Relaxed structures: Fm-3m Au(110) on P-62m SrP(10-10)

4 cells of Au(110) on 1 of SrP(10-10), with [1-10] along [0001]; the film is strained by +3.6% and −2.1% in the plane and −0.8% along its normal. The learned potential PET-MAD placed the film on the substrate, for up to three pairs of terminations. DFT then relaxed up to 6 Å on each side of the interface, with the rest of the substrate held and the rest of the film rigid, and the same atoms of each slab alone.

The interface (32 Au, 24 P and 24 Sr atoms), relaxed in r2SCAN+rVV10:
80
Lattice="6.0269 0 0 0 8.0547 0 0 0 51.2" pbc="T T F"
Sr 3.014 5.834 6.65
P 1.116 8.027 6.842
P 4.909 8.034 6.841
Sr 0.001 2.644 6.937
Sr 3.013 1.116 9.042
P 1.879 4.026 8.966
P 4.147 4.023 8.965
Sr 6.025 6.464 9.12
Sr 0 2.801 11.184
P 1.154 0 11.385
P 4.873 0 11.385
Sr 3.013 5.479 11.575
Sr 3.013 1.452 13.52
P 1.154 4.027 13.71
P 4.873 4.027 13.71
Sr 0 6.828 13.91
P 1.892 0 16.035
P 4.135 0 16.035
Sr 0 2.453 16.035
Sr 3.013 5.151 16.035
Sr 0 6.828 18.16
P 1.154 4.027 18.36
P 4.873 4.027 18.36
Sr 3.013 1.452 18.55
Sr 3.013 5.479 20.496
P 1.154 0 20.686
P 4.873 0 20.686
Sr 0 2.801 20.886
Sr 3.013 1.123 23.011
P 1.892 4.027 23.011
P 4.135 4.027 23.011
Sr 0 6.481 23.011
Sr 0 2.801 25.135
P 1.154 0 25.336
P 4.873 0 25.336
Sr 3.013 5.479 25.526
Sr 3.013 1.452 27.471
P 1.154 4.027 27.661
P 4.873 4.027 27.661
Sr 0 6.824 27.884
Sr 0 2.374 29.9
P 1.889 0.009 30.012
P 4.139 0.008 30.012
Sr 3.014 5.215 29.963
P 1.111 4.055 32.107
P 4.917 4.054 32.108
Sr 0.001 6.83 32.268
Sr 3.013 1.671 32.452
Au 1.549 4.154 34.434
Au 4.478 4.152 34.434
Au 1.494 0.102 34.696
Au 4.533 0.103 34.695
Au 3.013 2.149 35.931
Au 0.001 2.154 35.901
Au 0 6.111 35.921
Au 3.014 6.136 35.912
Au 1.506 4.141 37.329
Au 4.521 4.14 37.329
Au 1.509 0.117 37.511
Au 4.518 0.117 37.511
Au 0 2.177 38.846
Au 3.013 2.17 38.86
Au -0.001 6.12 38.854
Au 3.013 6.108 38.85
Au 1.506 0.116 40.339
Au 4.519 0.116 40.339
Au 1.506 4.143 40.339
Au 4.519 4.143 40.339
Au 0.001 2.127 41.742
Au 3.014 2.127 41.742
Au 0.001 6.155 41.742
Au 3.014 6.155 41.742
Au 1.508 0.112 43.312
Au 4.522 0.112 43.312
Au 1.508 4.139 43.312
Au 4.522 4.139 43.312
Au 0.003 2.125 44.56
Au 3.016 2.125 44.56
Au 0.003 6.153 44.56
Au 3.016 6.153 44.56

The slab of P-62m SrP(10-10) alone (24 P and 24 Sr atoms), relaxed in r2SCAN+rVV10:
48
Lattice="6.0269 0 0 0 8.0547 0 0 0 40.32" pbc="T T F"
Sr 3.014 5.834 7.286
P 1.116 8.027 7.478
P 4.909 8.034 7.477
Sr 0.001 2.644 7.574
P 1.879 4.026 9.602
P 4.147 4.023 9.601
Sr 3.013 1.116 9.679
Sr 6.025 6.464 9.757
Sr 0 2.801 11.82
P 1.154 0 12.021
P 4.873 0 12.021
Sr 3.013 5.479 12.211
Sr 3.013 1.452 14.156
P 1.154 4.027 14.346
P 4.873 4.027 14.346
Sr 0 6.828 14.547
P 1.892 0 16.671
P 4.135 0 16.671
Sr 0 2.453 16.671
Sr 3.013 5.151 16.671
Sr 0 6.828 18.796
P 1.154 4.027 18.997
P 4.873 4.027 18.997
Sr 3.013 1.452 19.186
Sr 3.013 5.479 21.132
P 1.154 0 21.322
P 4.873 0 21.322
Sr 0 2.801 21.522
Sr 3.013 1.123 23.647
P 1.892 4.027 23.647
P 4.135 4.027 23.647
Sr 0 6.481 23.647
Sr 0 2.801 25.772
P 1.154 0 25.972
P 4.873 0 25.972
Sr 3.013 5.479 26.162
Sr 3.013 1.452 28.108
P 1.154 4.027 28.297
P 4.873 4.027 28.297
Sr 0 6.818 28.516
Sr 0 2.446 30.577
Sr 3.013 5.125 30.655
P 1.888 8.049 30.717
P 4.139 8.049 30.718
Sr 0.001 6.632 32.695
P 1.129 3.989 32.863
P 4.898 3.99 32.862
Sr 3.014 1.804 33.013

The strained slab of Fm-3m Au(110) alone (32 Au atoms), relaxed in r2SCAN+rVV10:
32
Lattice="6.0269 0 0 0 8.0547 0 0 0 23.04" pbc="T T F"
Au 1.507 0.111 6.559
Au 4.52 0.111 6.559
Au 1.507 4.138 6.559
Au 4.52 4.138 6.559
Au 0 2.124 7.806
Au 3.013 2.124 7.806
Au 0 6.152 7.806
Au 3.013 6.152 7.806
Au 1.505 0.111 9.375
Au 4.519 0.111 9.375
Au 1.505 4.138 9.375
Au 4.519 4.138 9.375
Au 3.011 2.125 10.76
Au 6.025 2.125 10.76
Au 3.011 6.152 10.76
Au 6.025 6.152 10.76
Au 1.504 0.111 12.253
Au 4.518 0.111 12.253
Au 1.504 4.138 12.253
Au 4.518 4.138 12.253
Au 0 2.123 13.656
Au 3.013 2.123 13.656
Au 0 6.15 13.656
Au 3.013 6.15 13.656
Au 1.507 0.107 15.226
Au 4.52 0.107 15.226
Au 1.507 4.135 15.226
Au 4.52 4.135 15.226
Au 0.001 2.121 16.474
Au 3.014 2.121 16.474
Au 0.001 6.148 16.474
Au 3.014 6.148 16.474
